Relaxed structures from a DFT study of one Sc atom on free-standing monolayer 1H-MoSe2 with one Se vacancy in the upper face

They can include metastable forms and reference structures, such as a clean host or a free molecule. Learned potentials proposed many of the starting structures, and made any amorphous part.

A slab (Mo27ScSe53, net moment 1 μB), relaxed in r2SCAN+rVV10:
81
Lattice="14.8664 8.5831 0 -14.8664 8.5831 0 0 0 17" pbc="T T F"
Se 0 0.001 6.63
Se -1.653 2.932 6.716
Se 11.526 8.563 6.739
Se -1.692 14.282 6.736
Se 1.714 14.27 6.714
Se -4.955 2.861 6.821
Se 1.657 2.875 6.756
Se 4.953 2.86 6.838
Se -9.878 5.712 6.81
Se -6.596 5.725 6.839
Se -3.307 5.736 6.83
Se 3.309 5.719 6.84
Se 6.602 5.72 6.85
Se 9.893 5.712 6.822
Se 0.007 5.756 6.809
Se -11.549 8.582 6.757
Se -8.26 8.59 6.84
Se -1.655 8.598 6.837
Se 1.66 8.593 6.839
Se 8.262 8.586 6.84
Se -6.613 11.441 6.849
Se -3.301 11.445 6.839
Se 0.001 11.445 6.819
Se 3.314 11.435 6.83
Se 6.619 11.435 6.838
Se -4.958 8.59 6.853
Se 4.961 8.579 6.853
Mo 1.58 0.915 8.349
Mo -1.621 0.977 8.287
Mo 0.033 15.271 8.283
Mo -0.007 3.81 8.418
Mo 11.579 6.685 8.427
Mo 3.295 15.256 8.419
Mo -6.597 3.813 8.493
Mo -3.285 3.801 8.459
Mo 3.282 3.792 8.477
Mo 6.601 3.812 8.506
Mo -8.257 6.677 8.489
Mo -4.949 6.676 8.502
Mo -1.647 6.682 8.483
Mo 1.653 6.678 8.488
Mo 4.953 6.669 8.509
Mo 8.265 6.677 8.496
Mo -9.942 9.531 8.478
Mo -6.615 9.538 8.509
Mo -3.3 9.546 8.505
Mo 0.004 9.547 8.492
Mo 3.307 9.543 8.502
Mo 6.618 9.536 8.506
Mo 9.945 9.54 8.469
Mo -4.951 12.403 8.496
Mo -1.633 12.425 8.467
Mo 1.649 12.421 8.458
Mo 4.963 12.399 8.483
Se -1.584 2.775 10.072
Se 1.572 2.765 10.085
Se 4.927 2.846 10.144
Se -4.927 2.858 10.132
Se -9.936 5.738 10.118
Se -3.284 5.699 10.138
Se 0.001 5.694 10.117
Se 3.286 5.695 10.149
Se 9.948 5.744 10.127
Se -11.688 8.564 10.085
Se -8.293 8.582 10.15
Se 8.297 8.591 10.146
Se 11.692 8.589 10.092
Se -3.279 11.473 10.145
Se 0.011 11.471 10.13
Se 3.292 11.474 10.138
Se -1.583 14.412 10.09
Se 1.608 14.408 10.072
Se -6.607 5.721 10.153
Se 6.612 5.722 10.162
Se -4.954 8.585 10.162
Se -1.644 8.584 10.152
Se 1.651 8.585 10.152
Se 4.958 8.585 10.162
Se -6.605 11.45 10.162
Se 6.612 11.451 10.153
Sc -0.293 16.984 10.37

A slab (Mo27ScSe53, net moment 1 μB), relaxed in r2SCAN+rVV10:
81
Lattice="14.8664 8.5831 0 -14.8664 8.5831 0 0 0 17" pbc="T T F"
Se -14.847 8.572 6.631
Se 1.67 2.921 6.714
Se -11.507 8.551 6.737
Se -1.696 14.258 6.714
Se 1.708 14.272 6.737
Se -4.936 2.849 6.836
Se -1.64 2.863 6.755
Se -9.877 5.702 6.822
Se -6.585 5.708 6.848
Se -3.291 5.707 6.838
Se 0.011 5.745 6.807
Se 3.325 5.726 6.828
Se 6.613 5.714 6.837
Se -8.244 8.574 6.839
Se -1.642 8.582 6.837
Se 1.672 8.587 6.836
Se 8.278 8.578 6.838
Se 11.566 8.571 6.755
Se -9.894 11.433 6.819
Se -6.601 11.423 6.836
Se -3.297 11.423 6.828
Se 0.017 11.434 6.819
Se 3.318 11.435 6.839
Se 6.63 11.43 6.848
Se -4.971 14.283 6.807
Se -4.944 8.567 6.851
Se 4.975 8.58 6.851
Mo -1.564 0.902 8.348
Mo 1.642 0.967 8.285
Mo -0.017 15.259 8.284
Mo 0.025 3.799 8.417
Mo -11.562 6.675 8.427
Mo -3.278 15.244 8.417
Mo -6.583 3.8 8.505
Mo -3.265 3.78 8.476
Mo 3.303 3.791 8.457
Mo -8.248 6.666 8.495
Mo -4.935 6.658 8.508
Mo -1.636 6.667 8.487
Mo 1.665 6.671 8.481
Mo 4.967 6.665 8.501
Mo 8.274 6.665 8.487
Mo -9.926 9.529 8.468
Mo -6.6 9.524 8.504
Mo -3.29 9.531 8.501
Mo 0.014 9.536 8.491
Mo 3.317 9.535 8.504
Mo 6.632 9.527 8.508
Mo 9.959 9.519 8.476
Mo -8.252 12.385 8.491
Mo -4.945 12.388 8.481
Mo -1.632 12.409 8.457
Mo 1.65 12.414 8.468
Mo 4.969 12.392 8.495
Se -4.91 2.834 10.143
Se -1.555 2.752 10.083
Se 1.603 2.764 10.07
Se -9.93 5.732 10.126
Se -3.268 5.683 10.148
Se 0.017 5.683 10.116
Se 3.302 5.688 10.136
Se -11.673 8.579 10.092
Se -8.278 8.579 10.144
Se 8.31 8.571 10.147
Se 11.705 8.552 10.083
Se -9.922 11.43 10.13
Se -3.276 11.461 10.136
Se 0.006 11.459 10.13
Se 3.297 11.462 10.144
Se -4.913 14.309 10.116
Se -1.593 14.395 10.07
Se 1.6 14.401 10.092
Se -6.595 5.71 10.161
Se 6.624 5.71 10.151
Se -4.94 8.573 10.161
Se -1.634 8.573 10.151
Se 1.661 8.573 10.151
Se 4.971 8.574 10.161
Se -6.594 11.44 10.151
Se 6.623 11.438 10.161
Sc 0.317 16.979 10.369

A slab (Mo27ScSe53, net moment 1 μB), relaxed in r2SCAN+rVV10:
81
Lattice="14.8664 8.5831 0 -14.8664 8.5831 0 0 0 17" pbc="T T F"
Sc 13.129 7.582 6.092
Se 0.119 0.067 7.341
Se -1.658 2.943 7.437
Se 11.391 8.702 7.383
Se -1.632 14.099 7.379
Se 1.722 14.258 7.435
Se -4.997 2.915 7.548
Se 1.7 2.93 7.465
Se -9.874 5.712 7.547
Se 9.858 5.692 7.488
Se 0.009 5.759 7.547
Se -11.48 8.59 7.466
Se 8.186 8.598 7.544
Se -3.328 11.374 7.541
Se 0.027 11.381 7.546
Se 4.972 2.871 7.554
Se -6.605 5.731 7.587
Se -3.31 5.739 7.569
Se 3.312 5.744 7.57
Se 6.581 5.724 7.563
Se -8.236 8.58 7.57
Se -4.959 8.563 7.591
Se -1.651 8.571 7.582
Se 1.661 8.58 7.586
Se 4.937 8.591 7.592
Se -6.62 11.421 7.563
Se 3.316 11.43 7.569
Se 6.597 11.451 7.584
Mo -1.641 0.949 8.953
Mo 1.667 0.964 9.023
Mo 11.576 6.685 9.047
Mo 0.005 15.27 8.951
Mo 0.012 3.807 9.14
Mo -11.564 6.69 9.14
Mo -6.616 3.825 9.239
Mo -3.29 3.799 9.18
Mo 3.306 3.816 9.196
Mo 6.611 3.817 9.22
Mo -8.26 6.681 9.233
Mo -1.646 6.665 9.229
Mo 1.655 6.673 9.233
Mo 4.951 6.679 9.242
Mo 8.255 6.683 9.186
Mo -9.909 9.539 9.196
Mo -6.606 9.532 9.242
Mo -3.305 9.521 9.239
Mo 0.004 9.524 9.237
Mo 6.592 9.543 9.242
Mo 9.866 9.563 9.172
Mo -1.652 12.349 9.165
Mo -4.951 12.391 9.185
Mo 1.645 12.418 9.179
Mo 4.949 12.409 9.23
Mo -4.952 6.665 9.251
Mo 3.295 9.545 9.251
Se 11.669 8.579 10.693
Se -1.601 14.402 10.69
Se -1.584 2.718 10.751
Se 1.608 2.762 10.788
Se 9.978 5.76 10.78
Se -11.671 8.595 10.788
Se 1.562 14.435 10.751
Se -4.932 2.847 10.861
Se 4.943 2.854 10.865
Se -6.617 5.723 10.906
Se -3.282 5.673 10.881
Se 0.004 5.666 10.858
Se 3.297 5.695 10.889
Se 6.63 5.727 10.877
Se -9.957 5.754 10.859
Se -8.286 8.592 10.888
Se -4.955 8.577 10.907
Se -1.648 8.569 10.898
Se 1.647 8.575 10.905
Se 4.948 8.587 10.908
Se 8.28 8.579 10.866
Se -6.591 11.461 10.876
Se -3.294 11.466 10.862
Se -0.003 11.473 10.857
Se 3.271 11.488 10.881
Se 6.596 11.455 10.9

A slab (Mo27ScSe53, net moment 1 μB), relaxed in r2SCAN+rVV10:
81
Lattice="14.8664 8.5831 0 -14.8664 8.5831 0 0 0 17" pbc="T T F"
Sc -0.015 15.244 5.961
Se -0.011 0.096 7.542
Se -1.681 2.894 7.635
Se 1.672 2.904 7.622
Se -11.507 8.599 7.591
Se 11.505 8.602 7.597
Se 1.737 14.24 7.579
Se -1.728 14.258 7.572
Se -4.968 2.874 7.699
Se 4.965 2.874 7.691
Se -9.857 5.712 7.672
Se -6.586 5.722 7.714
Se -3.305 5.729 7.712
Se -0.003 5.731 7.696
Se 3.303 5.731 7.709
Se 6.586 5.723 7.712
Se 9.861 5.718 7.674
Se -8.231 8.585 7.695
Se -4.951 8.577 7.723
Se -1.657 8.574 7.716
Se 1.655 8.574 7.716
Se 4.951 8.577 7.725
Se 8.23 8.587 7.701
Se -6.611 11.441 7.708
Se -3.319 11.419 7.695
Se -0.003 11.414 7.672
Se 3.319 11.413 7.7
Se 6.611 11.439 7.712
Mo 0.007 15.292 9.138
Mo -13.207 9.519 9.183
Mo 13.198 9.504 9.2
Mo -3.298 3.805 9.346
Mo -0.001 3.788 9.31
Mo 3.294 3.804 9.338
Mo -11.547 6.704 9.266
Mo 11.546 6.718 9.273
Mo -9.915 9.533 9.321
Mo 9.913 9.534 9.329
Mo -4.953 12.407 9.348
Mo -1.638 12.398 9.313
Mo 1.636 12.396 9.315
Mo -6.607 3.815 9.369
Mo 6.605 3.815 9.364
Mo -8.247 6.679 9.354
Mo -4.946 6.672 9.381
Mo -1.649 6.668 9.369
Mo 1.646 6.667 9.368
Mo 4.945 6.671 9.381
Mo 8.246 6.678 9.356
Mo -6.604 9.539 9.372
Mo -3.301 9.539 9.374
Mo -0.001 9.54 9.359
Mo 3.3 9.535 9.377
Mo 6.602 9.538 9.377
Mo 4.952 12.406 9.351
Se -1.607 2.748 10.946
Se 1.607 2.747 10.941
Se -11.656 8.582 10.933
Se -1.588 14.427 10.884
Se 1.593 14.419 10.889
Se -6.61 5.723 11.03
Se -3.288 5.694 11.029
Se -0.001 5.673 11.005
Se 3.285 5.689 11.025
Se 6.608 5.718 11.029
Se -9.944 5.753 10.979
Se 9.941 5.75 10.981
Se -8.283 8.588 11.01
Se -4.952 8.587 11.036
Se -1.645 8.582 11.027
Se 1.641 8.579 11.028
Se 4.95 8.582 11.039
Se 8.279 8.586 11.015
Se 11.646 8.582 10.95
Se -9.931 11.425 11
Se 9.927 11.427 11.008
Se -6.6 11.455 11.02
Se -3.281 11.48 11.004
Se -0.002 11.478 10.994
Se 3.278 11.477 11.006
Se 6.597 11.455 11.026

A slab (Mo27ScSe53, net moment 1 μB), relaxed in r2SCAN+rVV10:
81
Lattice="14.8664 8.5831 0 -14.8664 8.5831 0 0 0 17" pbc="T T F"
Sc -13.129 7.58 6.093
Se 14.747 8.65 7.339
Se 1.656 2.944 7.436
Se -11.394 8.704 7.381
Se 1.629 14.098 7.379
Se -1.724 14.258 7.435
Se -1.701 2.929 7.465
Se 4.995 2.915 7.547
Se -9.861 5.693 7.488
Se 9.872 5.712 7.546
Se -0.011 5.76 7.546
Se -8.189 8.599 7.543
Se 11.479 8.591 7.465
Se -0.029 11.381 7.546
Se 3.326 11.374 7.542
Se -4.974 2.871 7.553
Se -6.583 5.724 7.562
Se -3.314 5.744 7.569
Se 3.308 5.74 7.569
Se 6.603 5.731 7.586
Se -4.939 8.591 7.592
Se -1.663 8.581 7.586
Se 1.649 8.571 7.583
Se 4.957 8.564 7.591
Se 8.234 8.58 7.569
Se -3.318 11.43 7.569
Se 6.617 11.422 7.562
Se -6.599 11.451 7.584
Mo -1.668 0.963 9.023
Mo 1.638 0.951 8.953
Mo -11.58 6.686 9.046
Mo -0.007 15.271 8.951
Mo -0.014 3.807 9.139
Mo 11.562 6.69 9.139
Mo -6.613 3.817 9.219
Mo -3.308 3.816 9.195
Mo 3.288 3.8 9.179
Mo 6.614 3.825 9.238
Mo -8.257 6.684 9.186
Mo -4.954 6.679 9.241
Mo -1.658 6.673 9.232
Mo 1.644 6.665 9.229
Mo 8.258 6.681 9.233
Mo -6.595 9.543 9.241
Mo -0.006 9.524 9.237
Mo 3.303 9.521 9.24
Mo 6.604 9.533 9.241
Mo 9.907 9.539 9.195
Mo -9.868 9.563 9.17
Mo 1.65 12.348 9.167
Mo -4.951 12.409 9.229
Mo -1.648 12.418 9.179
Mo 4.949 12.391 9.185
Mo 4.95 6.665 9.25
Mo -3.297 9.545 9.25
Se -11.672 8.58 10.692
Se 1.599 14.402 10.69
Se 1.582 2.719 10.751
Se -1.61 2.762 10.787
Se -9.981 5.761 10.779
Se 11.669 8.595 10.787
Se -1.565 14.436 10.751
Se 4.93 2.847 10.86
Se -4.945 2.854 10.864
Se -6.632 5.728 10.876
Se -3.299 5.695 10.888
Se -0.007 5.666 10.857
Se 3.28 5.673 10.88
Se 6.615 5.724 10.905
Se 9.955 5.755 10.858
Se -8.283 8.579 10.865
Se -4.951 8.587 10.907
Se -1.649 8.575 10.905
Se 1.646 8.568 10.898
Se 4.953 8.576 10.906
Se 8.284 8.592 10.888
Se -6.598 11.455 10.899
Se -3.274 11.488 10.881
Se 0 11.473 10.858
Se 3.293 11.466 10.863
Se 6.589 11.462 10.875

A slab (Mo27ScSe53, net moment 1 μB), relaxed in r2SCAN+rVV10:
81
Lattice="14.8664 8.5831 0 -14.8664 8.5831 0 0 0 17" pbc="T T F"
Se -2.055 14.05 6.603
Se 1.643 3.199 6.679
Se 0.014 0.164 6.778
Se -1.696 2.892 6.891
Se 4.928 2.879 6.931
Se 9.761 5.673 6.926
Se -0.052 5.831 6.923
Se 3.308 5.841 6.925
Se -11.564 8.57 6.903
Se 11.548 8.579 6.915
Se -3.456 11.315 6.921
Se -0.048 11.416 6.936
Se 5.128 14.19 6.886
Se 1.775 14.253 6.902
Se -6.582 5.678 6.994
Se -3.332 5.714 6.966
Se 6.552 5.725 6.951
Se -8.292 8.548 6.977
Se -5.028 8.522 6.973
Se -1.71 8.589 6.956
Se 1.642 8.626 6.957
Se 4.962 8.611 6.974
Se 8.254 8.57 6.972
Se -6.685 11.396 6.959
Se 3.317 11.433 6.98
Se 6.641 11.396 6.994
Se 9.909 11.426 6.976
Mo 1.675 1.48 8.381
Sc -0.538 14.806 8.356
Mo -1.595 0.981 8.491
Mo -0.017 3.888 8.526
Mo 3.281 3.918 8.548
Mo 11.426 6.636 8.535
Mo 1.469 16.266 8.49
Mo -3.295 3.803 8.618
Mo 6.549 3.814 8.608
Mo -1.693 6.697 8.614
Mo 1.629 6.72 8.597
Mo 4.938 6.711 8.624
Mo 8.192 6.65 8.617
Mo -6.665 9.497 8.636
Mo -3.397 9.479 8.624
Mo -0.041 9.539 8.607
Mo 3.305 9.544 8.635
Mo 6.622 9.51 8.649
Mo 9.933 9.514 8.615
Mo -9.949 9.556 8.593
Mo -1.807 12.25 8.553
Mo 1.612 12.347 8.601
Mo -5.04 12.35 8.601
Mo 5.002 12.367 8.649
Mo 3.627 15.055 8.612
Mo -8.238 6.627 8.65
Mo -4.964 6.641 8.65
Mo 8.278 12.361 8.656
Se -1.578 2.801 10.211
Se 4.881 2.881 10.241
Se -0.032 5.752 10.24
Se 11.68 8.544 10.183
Se -11.739 8.625 10.179
Se -0.079 11.446 10.239
Se 1.62 14.368 10.209
Se 1.6 3.009 10.258
Se -6.583 5.685 10.318
Se -3.292 5.693 10.294
Se 6.559 5.711 10.284
Se 9.837 5.695 10.25
Se 3.276 5.771 10.26
Se -5.017 8.545 10.308
Se 8.29 8.55 10.288
Se -8.337 8.577 10.283
Se -1.695 8.587 10.276
Se 1.619 8.602 10.272
Se 4.948 8.591 10.304
Se -6.68 11.425 10.276
Se -3.411 11.372 10.271
Se 6.635 11.392 10.316
Se 9.949 11.402 10.292
Se 3.273 11.453 10.284
Se -1.9 14.15 10.319
Se 5.076 14.214 10.397

A slab (Mo27ScSe53, net moment 1 μB), relaxed in r2SCAN+rVV10:
81
Lattice="14.8664 8.5831 0 -14.8664 8.5831 0 0 0 17" pbc="T T F"
Se -2.462 13.791 6.314
Se 11.493 8.662 6.942
Se 0.138 0.235 7.024
Se -1.675 2.946 7.085
Se 1.716 3.045 7.085
Se 9.629 5.653 7.071
Se -3.477 11.232 7.124
Se 0.05 11.382 7.086
Se -4.984 2.9 7.181
Se -3.331 5.739 7.228
Se 6.519 5.685 7.241
Se -0.012 5.773 7.199
Se 3.311 5.767 7.24
Se -1.7 8.554 7.205
Se 1.663 8.576 7.209
Se 4.955 8.576 7.237
Se 8.194 8.575 7.174
Se -6.712 11.371 7.248
Se 3.355 11.434 7.227
Se -9.797 5.696 7.251
Se -6.599 5.722 7.284
Se -5.031 8.529 7.276
Se -11.509 8.567 7.288
Se -8.293 8.572 7.323
Se -9.93 11.418 7.288
Se 6.615 11.441 7.254
Se 1.776 14.351 7.346
Sc -0.685 15.028 7.282
Mo 11.441 6.677 8.469
Mo -1.643 0.969 8.589
Mo -1.723 12.333 8.55
Mo 1.641 1.205 8.758
Mo -3.288 3.797 8.834
Mo 0.006 3.821 8.798
Mo 8.196 6.664 8.843
Mo -0.029 9.537 8.819
Mo 9.919 9.522 8.755
Mo -5.011 12.373 8.799
Mo 6.571 3.805 8.932
Mo 3.291 3.867 8.899
Mo -4.95 6.649 8.941
Mo -1.668 6.673 8.876
Mo 1.638 6.691 8.881
Mo 4.938 6.689 8.918
Mo -3.352 9.484 8.889
Mo 3.311 9.531 8.882
Mo 6.612 9.525 8.888
Mo 1.648 12.32 8.851
Mo 4.986 12.393 8.929
Mo 8.275 12.379 8.907
Mo -11.373 6.571 8.968
Mo -8.228 6.653 8.971
Mo -9.953 9.534 8.965
Mo -6.637 9.514 8.961
Mo 0.89 15.976 9.219
Se -1.36 14.559 9.777
Se 11.671 8.49 10.252
Se -1.598 2.712 10.4
Se -3.262 11.521 10.4
Se -0.126 11.502 10.391
Se -4.858 14.344 10.36
Se 1.595 2.918 10.539
Se -0.022 5.697 10.507
Se -11.812 8.568 10.534
Se -1.649 8.588 10.523
Se 1.609 8.611 10.517
Se 8.322 8.572 10.487
Se 3.28 11.413 10.541
Se 9.965 11.368 10.49
Se 4.908 2.877 10.598
Se -6.563 5.675 10.608
Se -3.268 5.66 10.55
Se 6.609 5.735 10.569
Se 3.275 5.759 10.571
Se -8.297 8.581 10.632
Se -4.955 8.568 10.604
Se 4.957 8.596 10.563
Se 6.637 11.405 10.57
Se -6.589 11.471 10.561
Se -9.808 5.666 10.668
Se 1.814 14.18 10.686

A slab (Mo27ScSe53, net moment 1 μB), relaxed in r2SCAN+rVV10:
81
Lattice="14.8664 8.5831 0 -14.8664 8.5831 0 0 0 17" pbc="T T F"
Sc 1.338 0.821 6.174
Se -0.682 16.766 6.537
Se -1.658 2.841 7.338
Se 11.394 8.596 7.331
Se -1.761 14.156 7.318
Se 1.617 14.316 7.336
Se -4.987 2.882 7.449
Se 1.704 3.05 7.356
Se 9.821 5.69 7.414
Se -11.426 8.572 7.357
Se -0.016 11.426 7.448
Se 4.975 14.291 7.447
Se 4.993 2.906 7.465
Se -6.61 5.732 7.492
Se -3.312 5.734 7.468
Se -0.017 5.785 7.452
Se 3.325 5.801 7.487
Se 6.584 5.751 7.495
Se -8.213 8.594 7.482
Se -4.953 8.578 7.507
Se -1.668 8.602 7.494
Se 1.645 8.608 7.495
Se 4.942 8.622 7.51
Se 8.206 8.6 7.474
Se -6.616 11.439 7.492
Se -3.342 11.409 7.471
Se 3.295 11.456 7.469
Se 6.601 11.453 7.494
Mo 13.291 9.334 8.785
Mo -0.173 15.406 8.773
Mo 1.737 1.066 8.948
Mo 0.004 3.809 9.031
Mo -11.599 6.705 9.026
Mo 11.523 6.666 8.977
Mo -6.61 3.825 9.143
Mo -3.287 3.779 9.064
Mo 6.607 3.836 9.145
Mo 3.328 3.859 9.108
Mo -8.276 6.69 9.134
Mo -1.662 6.682 9.131
Mo 1.641 6.692 9.14
Mo 8.249 6.691 9.13
Mo -9.892 9.571 9.101
Mo -0.011 9.555 9.145
Mo 9.89 9.554 9.093
Mo -4.967 12.407 9.128
Mo -1.673 12.388 9.09
Mo 1.611 12.449 9.065
Mo 4.938 12.419 9.13
Mo -4.954 6.666 9.154
Mo 4.951 6.716 9.166
Mo -6.601 9.54 9.161
Mo -3.314 9.542 9.162
Mo 3.284 9.573 9.157
Mo 6.598 9.558 9.163
Se -1.564 2.616 10.577
Se 11.719 8.571 10.606
Se -1.609 14.453 10.608
Se 1.458 14.52 10.574
Se 1.613 2.843 10.704
Se 9.95 5.762 10.743
Se -11.645 8.604 10.683
Se 4.87 14.35 10.749
Se -4.913 2.858 10.766
Se 4.941 2.872 10.784
Se -6.625 5.729 10.804
Se -3.28 5.656 10.775
Se -0.022 5.666 10.753
Se 3.291 5.734 10.802
Se 6.614 5.746 10.809
Se -8.287 8.597 10.795
Se -4.954 8.573 10.822
Se -1.653 8.584 10.807
Se 1.633 8.599 10.809
Se 4.939 8.626 10.826
Se 8.289 8.599 10.796
Se -6.603 11.464 10.806
Se -3.299 11.483 10.795
Se -0.004 11.506 10.766
Se 3.244 11.527 10.777
Se 6.593 11.477 10.806
